Relaxed surfaces of ThLiSb2 (Pbcm)

Miller indices refer to the conventional cell with roughly a = 8.1 Å, b = 8.3 Å, c = 6.2 Å. A slab's termination, or an adsorbate's site, needn't be the most stable one. Unless it was free, the lattice is the bulk crystal's, which may come from another functional.

A (010) slab (8 Li, 16 Sb and 8 Th atoms), relaxed in r2SCAN+rVV10:
32
Lattice="6.1221 0 0 0 8.0795 0 0 0 31.1572" pbc="T T F"
Sb 4.592 2.799 7.762
Th 1.531 1.834 8.105
Li 3.225 4.735 9.263
Li 5.958 4.735 9.263
Sb 0.077 7.448 9.308
Sb 2.984 7.448 9.308
Th 4.592 1.788 10.848
Sb 1.531 3.114 10.831
Sb 4.592 4.961 11.941
Th 1.531 6.201 12.001
Sb 0.037 0.603 13.518
Sb 3.024 0.603 13.518
Li 3.078 3.316 13.512
Li 6.105 3.316 13.512
Th 4.592 6.205 14.947
Sb 1.531 4.985 15.001
Th 1.531 1.874 16.21
Sb 4.592 3.094 16.156
Li 0.017 4.764 17.646
Li 3.044 4.764 17.646
Sb 3.098 7.477 17.64
Sb 6.085 7.477 17.64
Th 4.592 1.878 19.157
Sb 1.531 3.118 19.216
Sb 4.592 4.965 20.326
Th 1.531 6.291 20.309
Sb 3.139 0.632 21.849
Sb 6.045 0.632 21.849
Li 0.164 3.345 21.894
Li 2.897 3.345 21.894
Th 4.592 6.245 23.052
Sb 1.531 5.281 23.395

A (110) slab (8 Li, 16 Sb and 8 Th atoms), relaxed in r2SCAN+rVV10:
32
Lattice="6.1221 0 0 0 11.6179 0 0 0 25.3545" pbc="T T F"
Sb 3.152 3.688 7.835
Sb 6.031 3.688 7.835
Li 3.22 9.384 7.869
Li 5.963 9.384 7.869
Sb 4.592 0.105 8.017
Th 1.531 1.039 8.883
Th 1.531 6.235 8.873
Sb 4.592 7.265 9.26
Sb 1.531 9.516 9.957
Th 4.592 4.247 10.669
Th 4.592 10.426 10.923
Li 3.074 7.448 11.641
Li 6.109 7.448 11.641
Sb 0.011 1.548 11.714
Sb 3.05 1.548 11.714
Sb 1.531 5.152 11.698
Sb 3.072 9.309 13.641
Sb 6.111 9.309 13.641
Li 0.013 3.409 13.714
Li 3.048 3.409 13.714
Sb 4.592 5.705 13.657
Th 1.531 0.432 14.432
Th 1.531 6.61 14.685
Sb 4.592 1.341 15.398
Sb 1.531 3.592 16.095
Th 4.592 4.622 16.481
Th 4.592 9.818 16.471
Sb 1.531 10.753 17.338
Li 0.159 1.473 17.485
Li 2.902 1.473 17.485
Sb 0.091 7.169 17.52
Sb 2.97 7.169 17.52

A (130) slab (16 Li, 32 Sb and 16 Th atoms), relaxed in r2SCAN+rVV10:
64
Lattice="6.1221 0 0 0 25.6359 0 0 0 29.6889" pbc="T T F"
Sb 4.592 3.239 7.814
Th 1.531 4.151 8.517
Li 3.242 1.047 8.78
Li 5.941 1.047 8.78
Sb 3.082 6.13 10.371
Sb 6.101 6.13 10.371
Sb 4.592 11.028 10.555
Sb 1.531 2.002 10.661
Sb 4.592 25.448 10.942
Th 4.592 3.38 11.071
Th 1.531 24.311 11.115
Th 1.531 11.845 11.19
Li 3.225 8.705 11.312
Li 5.958 8.705 11.312
Sb 3.158 21.598 11.299
Sb 6.025 21.598 11.299
Li 3.096 1.016 13.036
Li 6.087 1.016 13.036
Sb 3.139 13.819 13.035
Sb 6.044 13.819 13.035
Sb 4.592 18.705 13.192
Th 1.531 6.414 13.304
Sb 1.531 9.722 13.329
Th 1.531 19.801 13.514
Th 4.592 23.39 13.585
Sb 4.592 7.583 13.846
Th 4.592 10.965 13.81
Sb 0.004 3.583 13.916
Sb 3.057 3.583 13.916
Li 3.188 16.436 13.878
Li 5.996 16.436 13.878
Sb 1.531 24.677 14.113
Sb 4.592 0.442 15.576
Li 0.127 8.682 15.811
Li 2.935 8.682 15.811
Sb 1.531 17.535 15.843
Sb 3.065 21.535 15.773
Sb 6.118 21.535 15.773
Th 1.531 14.153 15.879
Th 1.531 1.729 16.104
Th 4.592 5.317 16.175
Sb 4.592 15.396 16.36
Th 4.592 18.704 16.385
Sb 1.531 6.414 16.497
Sb 0.078 11.299 16.654
Sb 2.983 11.299 16.654
Li 0.035 24.102 16.653
Li 3.026 24.102 16.653
Sb 0.097 3.521 18.39
Sb 2.964 3.521 18.39
Li 0.164 16.414 18.377
Li 2.897 16.414 18.377
Th 4.592 13.274 18.499
Th 4.592 0.808 18.574
Th 1.531 21.739 18.617
Sb 1.531 25.306 18.747
Sb 4.592 23.116 19.028
Sb 1.531 14.09 19.133
Sb 0.021 18.988 19.318
Sb 3.04 18.988 19.318
Li 0.181 24.072 20.909
Li 2.88 24.072 20.909
Th 4.592 20.968 21.172
Sb 1.531 21.88 21.875

A (111) slab (12 Li, 24 Sb and 12 Th atoms), relaxed in r2SCAN+rVV10:
48
Lattice="10.137 0 0 3.6974 9.6699 0 0 0 27.7319" pbc="T T F"
Sb 1.702 1.71 7.911
Li 2.648 4.323 7.954
Li 5.92 8.742 8.01
Sb 3.55 7.267 8.335
Sb 9.727 9.126 8.323
Sb 8.685 3.966 8.882
Th 9.06 0.662 9.226
Th 5.893 5.475 9.681
Th 3.965 1.498 10.034
Th 10.852 6.608 9.965
Sb 7.87 7.988 10.21
Li 10.968 3.181 10.255
Sb 3.119 4.505 10.844
Sb 6.999 2.781 10.934
Li 3.889 7.71 11.055
Sb 1.205 0.733 11.542
Sb 11.743 8.784 12.026
Li 9.096 1.927 12.428
Sb 9.841 4.932 12.593
Sb 5.916 6.733 12.58
Sb 5.038 1.512 13.163
Li 12.058 6.381 13.275
Th 8.852 7.863 13.4
Th 2.157 2.966 13.621
Th 7.025 4.063 14.111
Th 4.027 8.836 14.332
Li 7.26 0.647 14.457
Sb 4.143 5.517 14.569
Sb 9.477 2.096 15.139
Sb 3.265 0.296 15.152
Li 10.223 5.102 15.304
Sb 11.273 7.914 15.706
Sb 7.976 6.295 16.19
Li 8.99 8.989 16.677
Sb 2.183 4.248 16.798
Sb 6.062 2.523 16.888
Li 8.351 3.847 17.477
Sb 5.01 8.71 17.521
Th 5.217 5.53 17.698
Th 8.467 0.421 17.767
Th 3.288 1.553 18.051
Th 10.259 6.366 18.506
Sb 10.634 3.062 18.85
Sb 3.152 7.572 19.409
Sb 9.329 9.432 19.397
Li 6.959 7.956 19.722
Li 6.534 2.706 19.778
Sb 7.48 5.318 19.82
